Relaxed structures from a DFT study of Mg at the Σ11 (113)[1-10] symmetric tilt grain boundary in fcc Ir

They can include metastable forms and reference structures, such as a clean host or a free molecule. Learned potentials proposed many of the starting structures, and made any amorphous part.

A periodic cell (Ir107Mg), relaxed in r2SCAN:
108
Lattice="11.5349 0 0 0 11.5349 0 0 0 11.5349" pbc="T T T"
Ir 3.863 0 0.001
Mg 7.69 0 0
Ir 11.515 -0.001 -0.001
Ir 1.922 1.922 0
Ir 5.759 1.93 0
Ir 9.62 1.93 0
Ir 7.689 3.825 0.001
Ir 0.01 3.856 0
Ir 3.835 3.856 -0.001
Ir 1.922 5.767 0
Ir 5.768 5.768 0
Ir 9.611 5.767 0.001
Ir 0.009 7.679 0.001
Ir 3.834 7.679 0
Ir 7.69 7.71 -0.001
Ir 1.922 9.612 0
Ir 5.759 9.605 0
Ir 9.62 9.605 0.001
Ir 1.922 0 1.921
Ir 5.759 0 1.931
Ir 9.62 -0.001 1.931
Ir 3.846 1.922 1.922
Ir 7.689 1.93 1.931
Ir 11.533 1.922 1.923
Ir 1.922 3.845 1.927
Ir 5.766 3.844 1.923
Ir 9.611 3.843 1.922
Ir 0 5.767 1.927
Ir 3.845 5.768 1.926
Ir 7.69 5.768 1.922
Ir 1.922 7.69 1.927
Ir 5.767 7.691 1.923
Ir 9.613 7.691 1.923
Ir 3.846 9.612 1.923
Ir 7.689 9.604 1.93
Ir 11.533 9.613 1.923
Ir 7.689 0 3.826
Ir 1.922 1.926 3.845
Ir 5.766 1.923 3.844
Ir 9.612 1.922 3.844
Ir 3.845 3.844 3.844
Ir 11.533 3.843 3.844
Ir 1.921 5.767 3.847
Ir 5.763 5.767 3.845
Ir 9.616 5.767 3.845
Ir 3.846 7.691 3.844
Ir 11.533 7.692 3.844
Ir 1.922 9.608 3.845
Ir 5.767 9.613 3.844
Ir 9.612 9.613 3.844
Ir 0.01 0 3.856
Ir 3.834 0 3.855
Ir 7.689 3.855 3.856
Ir 7.69 7.679 3.855
Ir 1.922 0 5.768
Ir 5.768 0 5.768
Ir 9.611 0 5.768
Ir 0 1.926 5.768
Ir 3.844 1.926 5.768
Ir 7.69 1.922 5.768
Ir 1.922 3.845 5.768
Ir 5.763 3.845 5.768
Ir 9.616 3.845 5.768
Ir 0.001 5.767 5.767
Ir 3.843 5.768 5.768
Ir 7.689 5.767 5.768
Ir 1.922 7.689 5.768
Ir 5.763 7.689 5.768
Ir 9.616 7.689 5.768
Ir 0 9.609 5.768
Ir 3.844 9.608 5.767
Ir 7.689 9.613 5.767
Ir 0.01 0 7.68
Ir 3.834 0 7.679
Ir 7.69 0 7.709
Ir 1.922 1.926 7.69
Ir 5.767 1.922 7.692
Ir 9.612 1.922 7.691
Ir 3.846 3.843 7.691
Ir 11.533 3.844 7.691
Ir 7.689 3.856 7.68
Ir 1.923 5.767 7.689
Ir 5.763 5.768 7.69
Ir 9.616 5.767 7.69
Ir 3.846 7.692 7.691
Ir 7.69 7.679 7.679
Ir 11.534 7.69 7.691
Ir 1.922 9.608 7.69
Ir 5.767 9.613 7.692
Ir 9.612 9.612 7.691
Ir 1.922 0 9.614
Ir 5.759 0 9.604
Ir 9.62 -0.001 9.604
Ir 3.846 1.922 9.613
Ir 7.689 1.93 9.605
Ir 11.533 1.922 9.613
Ir 1.922 3.845 9.609
Ir 5.766 3.844 9.612
Ir 9.612 3.843 9.612
Ir -0.001 5.767 9.609
Ir 3.845 5.767 9.609
Ir 7.689 5.767 9.613
Ir 1.922 7.69 9.609
Ir 5.768 7.692 9.613
Ir 9.613 7.691 9.613
Ir 3.846 9.613 9.612
Ir 7.69 9.605 9.605
Ir 11.533 9.612 9.613

A periodic cell (Ir108Mg), relaxed in r2SCAN:
109
Lattice="11.5349 0 0 0 11.5349 0 0 0 11.5349" pbc="T T T"
Mg 0.006 1.915 0.011
Ir 2.286 1.914 0.011
Ir 5.774 1.915 0.01
Ir 9.261 1.916 0.009
Ir 3.888 3.89 0.01
Ir 7.66 3.89 0.01
Ir 0.006 4.195 0.011
Ir 1.981 5.797 0.009
Ir 5.774 5.769 0.009
Ir 9.566 5.797 0.01
Ir 0.006 7.682 0.01
Ir 3.859 7.682 0.009
Ir 7.688 7.683 0.011
Ir 1.981 9.568 0.01
Ir 5.773 9.596 0.011
Ir 9.567 9.568 0.011
Ir 0.006 11.17 0.009
Ir 3.887 11.475 0.01
Ir 7.659 11.475 0.01
Ir 1.909 0.01 1.915
Ir 9.638 0.012 1.914
Ir 1.91 3.82 1.914
Ir 5.774 3.846 1.943
Ir 9.637 3.818 1.915
Ir 3.861 5.769 1.937
Ir 7.687 5.769 1.937
Ir 1.938 7.683 1.943
Ir 5.773 7.682 1.93
Ir 9.61 7.682 1.942
Ir 3.861 9.595 1.937
Ir 7.687 9.596 1.937
Ir 5.774 11.519 1.943
Ir 3.889 1.915 1.984
Ir 7.66 1.915 1.984
Ir 0.006 5.796 1.985
Ir 0.005 9.568 1.984
Ir 0.007 1.915 2.29
Ir 1.981 1.913 3.893
Ir 5.774 1.915 3.865
Ir 9.567 1.915 3.892
Ir 3.861 3.842 3.864
Ir 7.686 3.843 3.865
Ir 0.006 3.89 3.892
Ir 1.933 5.769 3.864
Ir 5.774 5.762 3.856
Ir 9.613 5.77 3.865
Ir 0.005 7.682 3.863
Ir 3.852 7.682 3.856
Ir 7.694 7.683 3.857
Ir 1.933 9.595 3.865
Ir 5.774 9.603 3.856
Ir 9.614 9.595 3.864
Ir 0.007 11.476 3.892
Ir 3.86 11.523 3.864
Ir 7.687 11.522 3.864
Ir 0.006 1.915 5.778
Ir 3.86 1.916 5.778
Ir 7.687 1.914 5.777
Ir 1.938 3.846 5.778
Ir 5.774 3.836 5.778
Ir 9.61 3.846 5.777
Ir 0.007 5.768 5.777
Ir 3.852 5.761 5.778
Ir 7.694 5.761 5.777
Ir 1.927 7.681 5.777
Ir 5.774 7.682 5.778
Ir 9.62 7.684 5.778
Ir 0.006 9.597 5.778
Ir 3.853 9.604 5.778
Ir 7.695 9.603 5.777
Ir 1.938 11.519 5.778
Ir 5.774 11.529 5.777
Ir 9.609 11.519 5.777
Ir 1.98 1.915 7.663
Ir 5.773 1.915 7.69
Ir 9.566 1.917 7.662
Ir 3.86 3.843 7.69
Ir 7.688 3.842 7.691
Ir 0.006 3.889 7.663
Ir 1.933 5.769 7.691
Ir 5.773 5.761 7.699
Ir 9.614 5.77 7.69
Ir 0.007 7.683 7.691
Ir 3.853 7.682 7.698
Ir 7.695 7.683 7.699
Ir 1.935 9.595 7.69
Ir 5.773 9.603 7.699
Ir 9.614 9.596 7.691
Ir 0.006 11.475 7.663
Ir 3.861 11.522 7.69
Ir 7.687 11.523 7.69
Ir 0.005 1.915 9.267
Ir 1.911 0.011 9.64
Ir 9.637 0.01 9.641
Ir 3.888 1.915 9.571
Ir 7.659 1.915 9.57
Ir 1.91 3.818 9.641
Ir 5.774 3.846 9.612
Ir 9.638 3.82 9.64
Ir 0.007 5.797 9.571
Ir 3.861 5.769 9.618
Ir 7.687 5.769 9.618
Ir 1.937 7.682 9.613
Ir 5.774 7.683 9.625
Ir 9.61 7.682 9.612
Ir 0.006 9.569 9.57
Ir 3.861 9.596 9.618
Ir 7.686 9.596 9.618
Ir 5.773 11.519 9.612

A periodic cell (Ir153Mg), relaxed in r2SCAN with the first 21 atoms held:
154
Lattice="9.5158 -4.5086 0 0 9.0173 0 0 0 25.7641" pbc="T T T"
Ir 7.477 -2.276 0
Ir 0.68 2.233 0
Ir 3.399 2.233 0
Ir 6.117 2.233 0
Ir 8.836 2.233 0
Ir 2.039 6.741 0
Ir 4.758 6.741 0
Ir 2.039 0.203 1.291
Ir 4.758 0.203 1.291
Ir 7.477 0.203 1.291
Ir 0.68 4.712 1.291
Ir 3.399 4.712 1.291
Ir 6.117 4.712 1.291
Ir 8.836 4.712 1.291
Ir 2.039 0.203 24.473
Ir 4.758 0.203 24.473
Ir 7.477 0.203 24.473
Ir 0.68 4.712 24.473
Ir 3.399 4.712 24.473
Ir 6.117 4.712 24.473
Ir 8.836 4.712 24.473
Ir 6.12 -1.839 2.343
Ir 8.838 -1.838 2.345
Ir 2.041 2.671 2.342
Ir 4.761 2.671 2.342
Ir 7.479 2.671 2.345
Ir 0.682 7.178 2.342
Ir 3.401 7.178 2.342
Ir 0.679 0.621 3.556
Ir 3.397 0.62 3.555
Ir 6.116 0.621 3.555
Ir 8.833 0.621 3.557
Ir 2.038 5.129 3.557
Ir 4.757 5.129 3.556
Ir 7.478 5.13 3.557
Ir 4.757 -1.436 4.693
Ir 7.476 -1.435 4.694
Ir 0.679 3.075 4.694
Ir 3.398 3.072 4.695
Ir 6.116 3.074 4.695
Ir 8.835 3.073 4.693
Ir 2.039 7.581 4.693
Ir 8.841 -3.481 5.87
Ir 2.041 1.027 5.862
Ir 4.758 1.027 5.861
Ir 7.474 1.028 5.87
Ir 0.681 5.535 5.863
Ir 3.4 5.535 5.865
Ir 6.119 5.534 5.863
Ir 3.397 -1.023 7.016
Ir 6.115 -1.024 7.009
Ir 8.833 -1.021 7.017
Ir 2.038 3.484 7.018
Ir 4.758 3.485 7.018
Ir 7.478 3.488 7.016
Ir 0.68 7.994 7.008
Ir 7.478 -3.071 8.185
Ir 0.672 1.441 8.174
Ir 3.4 1.441 8.185
Ir 6.128 1.44 8.172
Ir 8.838 1.439 8.184
Ir 2.038 5.947 8.183
Ir 4.761 5.947 8.184
Ir 2.045 -0.613 9.322
Ir 4.755 -0.612 9.322
Ir 7.471 -0.621 9.332
Ir 0.684 3.895 9.328
Ir 3.4 3.882 9.342
Ir 6.116 3.895 9.328
Ir 8.845 3.887 9.332
Ir 6.123 -2.651 10.527
Ir 8.841 -2.658 10.535
Ir 2.031 1.841 10.531
Ir 4.764 1.842 10.53
Ir 7.468 1.85 10.535
Ir 3.397 6.327 10.523
Ir 0.671 6.365 10.526
Ir 0.695 -0.183 11.593
Ir 3.398 -0.228 11.59
Ir 6.1 -0.182 11.593
Ir 8.836 -0.196 11.591
Ir 2.044 4.323 11.595
Ir 4.753 4.323 11.596
Ir 7.477 4.312 11.591
Ir 4.775 -2.236 12.88
Ir 7.467 -2.233 12.881
Mg 3.401 2.198 12.882
Ir 0.639 2.299 12.88
Ir 6.164 2.3 12.881
Ir 8.851 2.277 12.881
Ir 2.028 6.782 12.88
Ir 0.699 -0.186 14.171
Ir 3.401 -0.232 14.174
Ir 6.104 -0.184 14.17
Ir 8.839 -0.2 14.174
Ir 2.047 4.319 14.168
Ir 4.756 4.32 14.167
Ir 7.48 4.31 14.173
Ir 6.124 -2.653 15.236
Ir 8.843 -2.66 15.227
Ir 2.033 1.841 15.233
Ir 4.766 1.84 15.233
Ir 7.47 1.849 15.227
Ir 3.399 6.324 15.239
Ir 0.673 6.363 15.235
Ir 2.045 -0.613 16.44
Ir 4.755 -0.613 16.44
Ir 7.471 -0.622 16.432
Ir 0.684 3.894 16.436
Ir 3.401 3.881 16.421
Ir 6.117 3.893 16.435
Ir 8.845 3.887 16.431
Ir 7.478 -3.071 17.579
Ir 0.671 1.44 17.59
Ir 3.398 1.44 17.578
Ir 6.127 1.44 17.59
Ir 8.836 1.437 17.578
Ir 2.038 5.947 17.579
Ir 4.76 5.947 17.579
Ir 3.4 -1.024 18.748
Ir 8.835 -1.022 18.747
Ir 2.04 3.483 18.746
Ir 4.759 3.484 18.745
Ir 7.48 3.487 18.747
Ir 6.117 -1.025 18.755
Ir 0.682 7.992 18.754
Ir 8.842 -3.482 19.893
Ir 2.042 1.025 19.901
Ir 4.758 1.027 19.901
Ir 7.475 1.027 19.893
Ir 0.682 5.534 19.9
Ir 3.4 5.534 19.898
Ir 6.119 5.533 19.899
Ir 4.76 -1.438 21.071
Ir 7.48 -1.437 21.07
Ir 0.683 3.072 21.07
Ir 3.401 3.07 21.068
Ir 6.119 3.073 21.069
Ir 8.838 3.071 21.07
Ir 2.042 7.58 21.071
Ir 0.68 0.619 22.208
Ir 3.399 0.62 22.208
Ir 6.119 0.62 22.208
Ir 8.835 0.62 22.206
Ir 2.04 5.128 22.206
Ir 4.758 5.128 22.207
Ir 7.479 5.128 22.207
Ir 6.12 -1.839 23.42
Ir 8.839 -1.838 23.42
Ir 2.041 2.671 23.422
Ir 4.76 2.67 23.422
Ir 7.478 2.671 23.419
Ir 0.681 7.178 23.422
Ir 3.401 7.178 23.421

A periodic cell (Ir153Mg), relaxed in r2SCAN with the first 21 atoms held:
154
Lattice="9.5158 -4.5086 0 0 9.0173 0 0 0 25.7641" pbc="T T T"
Ir 7.477 -2.276 0
Ir 0.68 2.233 0
Ir 3.399 2.233 0
Ir 6.117 2.233 0
Ir 8.836 2.233 0
Ir 2.039 6.741 0
Ir 4.758 6.741 0
Ir 2.039 0.203 1.291
Ir 4.758 0.203 1.291
Ir 7.477 0.203 1.291
Ir 0.68 4.712 1.291
Ir 3.399 4.712 1.291
Ir 6.117 4.712 1.291
Ir 8.836 4.712 1.291
Ir 2.039 0.203 24.473
Ir 4.758 0.203 24.473
Ir 7.477 0.203 24.473
Ir 0.68 4.712 24.473
Ir 3.399 4.712 24.473
Ir 6.117 4.712 24.473
Ir 8.836 4.712 24.473
Ir 6.121 -1.837 2.346
Ir 8.838 -1.839 2.341
Ir 2.042 2.67 2.342
Ir 4.761 2.67 2.34
Ir 7.478 2.671 2.347
Ir 0.681 7.179 2.342
Ir 3.401 7.179 2.342
Ir 0.679 0.62 3.556
Ir 3.397 0.62 3.556
Ir 6.116 0.621 3.555
Ir 8.835 0.622 3.556
Ir 2.038 5.129 3.558
Ir 4.756 5.129 3.557
Ir 7.475 5.129 3.555
Ir 4.757 -1.436 4.694
Ir 7.482 -1.436 4.702
Ir 0.681 3.073 4.692
Ir 3.395 3.073 4.692
Ir 6.11 3.073 4.702
Ir 8.836 3.073 4.694
Ir 2.039 7.581 4.696
Ir 8.841 -3.481 5.86
Ir 2.041 1.027 5.868
Ir 4.756 1.027 5.86
Ir 7.478 1.027 5.863
Ir 0.682 5.535 5.867
Ir 3.399 5.535 5.868
Ir 6.119 5.536 5.863
Ir 3.398 -1.026 7.016
Ir 6.115 -1.023 7.012
Ir 8.826 -1.024 7.005
Ir 2.038 3.488 7.026
Ir 4.766 3.485 7.004
Ir 7.477 3.485 7.011
Ir 0.678 7.991 7.015
Ir 7.482 -3.075 8.19
Ir 0.685 1.445 8.187
Ir 3.395 1.446 8.187
Ir 6.114 1.434 8.19
Ir 8.839 1.441 8.188
Ir 2.041 5.949 8.212
Ir 4.758 5.948 8.19
Ir 2.04 -0.63 9.331
Ir 4.759 -0.603 9.316
Ir 7.478 -0.613 9.318
Ir 0.678 3.891 9.315
Ir 3.402 3.892 9.315
Ir 6.12 3.895 9.32
Ir 8.837 3.906 9.316
Ir 6.116 -2.665 10.54
Ir 8.854 -2.648 10.541
Ir 2.038 1.833 10.536
Ir 7.475 1.843 10.539
Ir 4.737 1.86 10.54
Ir 0.666 6.363 10.535
Ir 3.409 6.364 10.533
Ir 0.676 -0.195 11.596
Ir 3.402 -0.197 11.596
Ir 6.102 -0.193 11.586
Ir 8.809 -0.211 11.582
Mg 2.04 4.323 11.64
Ir 4.785 4.299 11.583
Ir 7.492 4.315 11.587
Ir 4.752 -2.245 12.87
Ir 7.479 -2.231 12.881
Ir 0.66 2.28 12.88
Ir 3.424 2.279 12.881
Ir 6.12 2.278 12.881
Ir 8.847 2.263 12.87
Ir 2.042 6.811 12.902
Ir 0.678 -0.204 14.179
Ir 3.406 -0.203 14.18
Ir 6.115 -0.208 14.171
Ir 8.849 -0.202 14.163
Ir 2.04 4.325 14.205
Ir 4.75 4.306 14.163
Ir 7.484 4.301 14.171
Ir 6.119 -2.67 15.22
Ir 8.838 -2.667 15.227
Ir 2.039 1.847 15.197
Ir 4.757 1.842 15.227
Ir 7.476 1.838 15.22
Ir 0.682 6.351 15.22
Ir 3.398 6.351 15.222
Ir 2.041 -0.618 16.442
Ir 4.763 -0.617 16.442
Ir 7.476 -0.615 16.433
Ir 6.12 3.893 16.434
Ir 8.835 3.892 16.442
Ir 0.675 3.884 16.453
Ir 3.408 3.885 16.451
Ir 7.476 -3.069 17.577
Ir 0.681 1.436 17.577
Ir 3.397 1.435 17.576
Ir 6.119 1.44 17.577
Ir 8.837 1.439 17.575
Ir 2.04 5.946 17.578
Ir 4.759 5.948 17.575
Ir 3.4 -1.025 18.747
Ir 6.12 -1.025 18.747
Ir 8.838 -1.024 18.743
Ir 2.04 3.483 18.748
Ir 4.757 3.485 18.742
Ir 7.476 3.484 18.747
Ir 0.68 7.993 18.747
Ir 8.837 -3.483 19.898
Ir 2.041 1.025 19.899
Ir 4.761 1.026 19.898
Ir 7.478 1.026 19.9
Ir 0.682 5.535 19.9
Ir 3.4 5.535 19.9
Ir 6.119 5.534 19.899
Ir 4.76 -1.438 21.069
Ir 7.479 -1.437 21.07
Ir 0.681 3.071 21.07
Ir 3.402 3.071 21.07
Ir 6.119 3.071 21.07
Ir 8.838 3.07 21.069
Ir 2.041 7.579 21.071
Ir 0.681 0.619 22.206
Ir 3.4 0.619 22.207
Ir 6.118 0.619 22.206
Ir 8.837 0.619 22.207
Ir 2.04 5.128 22.207
Ir 4.759 5.128 22.206
Ir 7.478 5.128 22.206
Ir 6.119 -1.84 23.425
Ir 8.838 -1.838 23.422
Ir 2.041 2.671 23.421
Ir 4.76 2.67 23.422
Ir 7.479 2.67 23.425
Ir 0.681 7.178 23.422
Ir 3.401 7.179 23.422

A periodic cell (Ir153Mg), relaxed in r2SCAN with the first 21 atoms held:
154
Lattice="9.5158 -4.5086 0 0 9.0173 0 0 0 25.7641" pbc="T T T"
Ir 7.477 -2.276 0
Ir 0.68 2.233 0
Ir 3.399 2.233 0
Ir 6.117 2.233 0
Ir 8.836 2.233 0
Ir 2.039 6.741 0
Ir 4.758 6.741 0
Ir 2.039 0.203 1.291
Ir 4.758 0.203 1.291
Ir 7.477 0.203 1.291
Ir 0.68 4.712 1.291
Ir 3.399 4.712 1.291
Ir 6.117 4.712 1.291
Ir 8.836 4.712 1.291
Ir 2.039 0.203 24.473
Ir 4.758 0.203 24.473
Ir 7.477 0.203 24.473
Ir 0.68 4.712 24.473
Ir 3.399 4.712 24.473
Ir 6.117 4.712 24.473
Ir 8.836 4.712 24.473
Ir 6.12 -1.839 2.342
Ir 8.842 -1.838 2.35
Ir 2.043 2.67 2.34
Ir 4.758 2.67 2.34
Ir 7.475 2.67 2.349
Ir 0.682 7.178 2.342
Ir 3.401 7.178 2.343
Ir 0.681 0.621 3.553
Ir 3.398 0.619 3.559
Ir 6.114 0.621 3.553
Ir 8.834 0.623 3.557
Ir 2.039 5.127 3.559
Ir 4.757 5.128 3.559
Ir 7.477 5.132 3.556
Ir 4.758 -1.437 4.694
Ir 7.475 -1.436 4.694
Ir 0.67 3.073 4.682
Ir 3.397 3.076 4.695
Ir 6.124 3.073 4.681
Ir 8.836 3.073 4.694
Ir 2.037 7.58 4.694
Ir 8.841 -3.485 5.871
Ir 2.044 1.033 5.865
Ir 4.756 1.034 5.865
Ir 7.474 1.023 5.872
Ir 0.682 5.537 5.867
Ir 3.4 5.536 5.885
Ir 6.119 5.537 5.868
Ir 3.397 -1.039 7.014
Ir 6.119 -1.007 7.008
Ir 8.839 -1.02 7.015
Ir 2.031 3.482 7.005
Ir 4.765 3.483 7.004
Ir 7.472 3.489 7.014
Ir 0.676 8.01 7.008
Ir 7.476 -3.066 8.187
Ir 3.401 1.427 8.188
Ir 8.84 1.443 8.187
Ir 0.697 1.457 8.191
Ir 6.102 1.457 8.191
Ir 2.038 5.955 8.184
Ir 4.762 5.955 8.185
Ir 2.038 -0.614 9.326
Ir 4.763 -0.615 9.326
Ir 7.462 -0.614 9.324
Ir 0.666 3.897 9.322
Mg 3.399 3.887 9.316
Ir 6.134 3.897 9.322
Ir 8.854 3.894 9.325
Ir 6.101 -2.684 10.533
Ir 8.837 -2.664 10.537
Ir 2.031 1.845 10.55
Ir 4.763 1.844 10.55
Ir 7.473 1.843 10.536
Ir 0.693 6.334 10.533
Ir 3.398 6.359 10.549
Ir 0.678 -0.211 11.596
Ir 3.398 -0.18 11.596
Ir 6.12 -0.211 11.596
Ir 8.831 -0.201 11.592
Ir 2.035 4.317 11.597
Ir 4.764 4.32 11.598
Ir 7.482 4.307 11.592
Ir 4.759 -2.23 12.881
Ir 7.474 -2.222 12.872
Ir 0.676 2.28 12.884
Ir 3.401 2.281 12.854
Ir 6.125 2.281 12.883
Ir 8.844 2.285 12.872
Ir 2.043 6.786 12.881
Ir 0.681 -0.203 14.175
Ir 3.401 -0.209 14.174
Ir 6.12 -0.203 14.175
Ir 8.84 -0.203 14.174
Ir 2.043 4.298 14.182
Ir 4.757 4.297 14.181
Ir 7.477 4.306 14.173
Ir 6.118 -2.671 15.227
Ir 8.834 -2.671 15.221
Ir 2.037 1.838 15.222
Ir 4.761 1.838 15.222
Ir 7.479 1.838 15.221
Ir 0.679 6.346 15.227
Ir 3.399 6.348 15.221
Ir 2.041 -0.619 16.439
Ir 4.76 -0.619 16.438
Ir 7.478 -0.619 16.44
Ir 0.679 3.889 16.442
Ir 3.4 3.894 16.433
Ir 6.121 3.888 16.441
Ir 8.838 3.889 16.441
Ir 7.477 -3.071 17.577
Ir 0.68 1.438 17.576
Ir 3.398 1.439 17.576
Ir 6.117 1.438 17.576
Ir 8.836 1.437 17.577
Ir 2.039 5.947 17.578
Ir 4.758 5.947 17.577
Ir 3.399 -1.025 18.748
Ir 6.118 -1.026 18.748
Ir 8.837 -1.026 18.749
Ir 2.042 3.483 18.746
Ir 4.757 3.483 18.745
Ir 7.477 3.483 18.749
Ir 0.681 7.992 18.748
Ir 8.839 -3.483 19.898
Ir 2.041 1.026 19.897
Ir 4.76 1.025 19.898
Ir 7.478 1.026 19.897
Ir 0.682 5.533 19.898
Ir 3.4 5.534 19.898
Ir 6.119 5.533 19.898
Ir 4.76 -1.439 21.069
Ir 7.479 -1.438 21.07
Ir 0.681 3.07 21.071
Ir 3.401 3.071 21.069
Ir 6.121 3.07 21.071
Ir 8.839 3.071 21.07
Ir 2.041 7.579 21.069
Ir 0.68 0.619 22.206
Ir 3.399 0.619 22.206
Ir 6.119 0.619 22.206
Ir 8.837 0.619 22.206
Ir 2.041 5.128 22.207
Ir 4.759 5.127 22.207
Ir 7.478 5.128 22.206
Ir 6.118 -1.838 23.42
Ir 8.838 -1.839 23.422
Ir 2.041 2.67 23.421
Ir 4.76 2.67 23.421
Ir 7.479 2.67 23.423
Ir 0.683 7.179 23.419
Ir 3.401 7.179 23.422

A periodic cell (Ir153Mg), relaxed in r2SCAN with the first 21 atoms held:
154
Lattice="9.5158 -4.5086 0 0 9.0173 0 0 0 25.7641" pbc="T T T"
Ir 7.477 -2.276 0
Ir 0.68 2.233 0
Ir 3.399 2.233 0
Ir 6.117 2.233 0
Ir 8.836 2.233 0
Ir 2.039 6.741 0
Ir 4.758 6.741 0
Ir 2.039 0.203 1.291
Ir 4.758 0.203 1.291
Ir 7.477 0.203 1.291
Ir 0.68 4.712 1.291
Ir 3.399 4.712 1.291
Ir 6.117 4.712 1.291
Ir 8.836 4.712 1.291
Ir 2.039 0.203 24.473
Ir 4.758 0.203 24.473
Ir 7.477 0.203 24.473
Ir 0.68 4.712 24.473
Ir 3.399 4.712 24.473
Ir 6.117 4.712 24.473
Ir 8.836 4.712 24.473
Ir 6.119 -1.838 2.341
Ir 8.839 -1.838 2.342
Ir 2.043 2.669 2.342
Ir 4.761 2.67 2.343
Ir 7.48 2.67 2.34
Ir 0.683 7.177 2.341
Ir 3.401 7.178 2.341
Ir 0.678 0.62 3.554
Ir 3.397 0.62 3.555
Ir 6.111 0.62 3.56
Ir 8.836 0.619 3.556
Ir 2.039 5.129 3.558
Ir 4.757 5.128 3.557
Ir 7.482 5.129 3.561
Ir 4.756 -1.437 4.689
Ir 7.474 -1.436 4.692
Ir 0.68 3.07 4.696
Ir 3.398 3.071 4.696
Ir 6.119 3.074 4.691
Ir 8.837 3.071 4.69
Ir 2.039 7.58 4.697
Ir 8.828 -3.484 5.851
Ir 2.041 1.027 5.866
Ir 4.769 1.024 5.852
Ir 7.479 1.026 5.862
Ir 0.679 5.533 5.864
Ir 3.403 5.533 5.865
Ir 6.118 5.535 5.863
Ir 3.397 -1.019 7.013
Ir 6.115 -1.03 7.024
Ir 8.834 -1.025 7.018
Ir 2.038 3.485 7.03
Ir 4.759 3.484 7.017
Ir 7.477 3.479 7.023
Ir 0.679 7.999 7.013
Ir 7.483 -3.068 8.188
Ir 0.677 1.438 8.174
Ir 3.405 1.438 8.174
Ir 6.114 1.44 8.188
Ir 8.835 1.449 8.181
Ir 2.041 5.94 8.182
Ir 4.762 5.958 8.182
Ir 2.04 -0.624 9.327
Ir 4.741 -0.601 9.331
Ir 7.479 -0.616 9.327
Ir 0.677 3.893 9.32
Ir 3.405 3.892 9.321
Ir 6.118 3.892 9.327
Ir 8.855 3.907 9.331
Ir 6.097 -2.668 10.544
Ir 8.826 -2.672 10.541
Ir 4.765 1.837 10.541
Ir 7.494 1.841 10.544
Mg 2.039 1.855 10.54
Ir 0.674 6.35 10.537
Ir 3.401 6.349 10.537
Ir 0.677 -0.213 11.592
Ir 3.402 -0.213 11.592
Ir 6.115 -0.201 11.591
Ir 8.854 -0.222 11.585
Ir 2.039 4.327 11.587
Ir 4.741 4.286 11.586
Ir 7.478 4.307 11.59
Ir 4.758 -2.241 12.898
Ir 7.488 -2.232 12.881
Ir 0.678 2.292 12.912
Ir 3.406 2.292 12.911
Ir 6.112 2.276 12.881
Ir 8.842 2.265 12.898
Ir 2.042 6.796 12.883
Ir 0.681 -0.188 14.165
Ir 3.403 -0.188 14.165
Ir 6.12 -0.201 14.17
Ir 8.834 -0.19 14.168
Ir 2.041 4.289 14.172
Ir 4.765 4.319 14.168
Ir 7.48 4.309 14.17
Ir 6.118 -2.668 15.226
Ir 8.83 -2.668 15.24
Ir 2.04 1.842 15.222
Ir 4.766 1.841 15.238
Ir 7.477 1.841 15.226
Ir 0.682 6.354 15.222
Ir 3.397 6.353 15.221
Ir 2.041 -0.619 16.439
Ir 4.759 -0.619 16.441
Ir 7.478 -0.615 16.44
Ir 0.681 3.893 16.443
Ir 3.4 3.892 16.442
Ir 6.12 3.894 16.44
Ir 8.839 3.89 16.44
Ir 7.48 -3.067 17.573
Ir 0.681 1.439 17.58
Ir 3.399 1.439 17.579
Ir 6.116 1.442 17.574
Ir 8.838 1.441 17.578
Ir 2.04 5.949 17.577
Ir 4.757 5.95 17.578
Ir 3.399 -1.022 18.748
Ir 6.118 -1.023 18.748
Ir 8.837 -1.022 18.749
Ir 2.04 3.486 18.747
Ir 4.759 3.486 18.749
Ir 7.477 3.486 18.748
Ir 0.681 7.995 18.748
Ir 8.837 -3.482 19.901
Ir 2.04 1.026 19.9
Ir 4.76 1.026 19.901
Ir 7.478 1.027 19.898
Ir 0.681 5.535 19.899
Ir 3.401 5.535 19.899
Ir 6.12 5.536 19.898
Ir 4.76 -1.438 21.069
Ir 7.479 -1.437 21.069
Ir 0.682 3.071 21.069
Ir 3.401 3.072 21.069
Ir 6.12 3.072 21.069
Ir 8.839 3.071 21.069
Ir 2.041 7.58 21.069
Ir 0.68 0.62 22.208
Ir 3.4 0.62 22.208
Ir 6.118 0.62 22.206
Ir 8.838 0.62 22.208
Ir 2.04 5.128 22.207
Ir 4.758 5.129 22.208
Ir 7.478 5.129 22.206
Ir 6.119 -1.838 23.422
Ir 8.838 -1.838 23.422
Ir 2.042 2.67 23.422
Ir 4.76 2.671 23.421
Ir 7.479 2.671 23.422
Ir 0.682 7.179 23.422
Ir 3.4 7.179 23.422
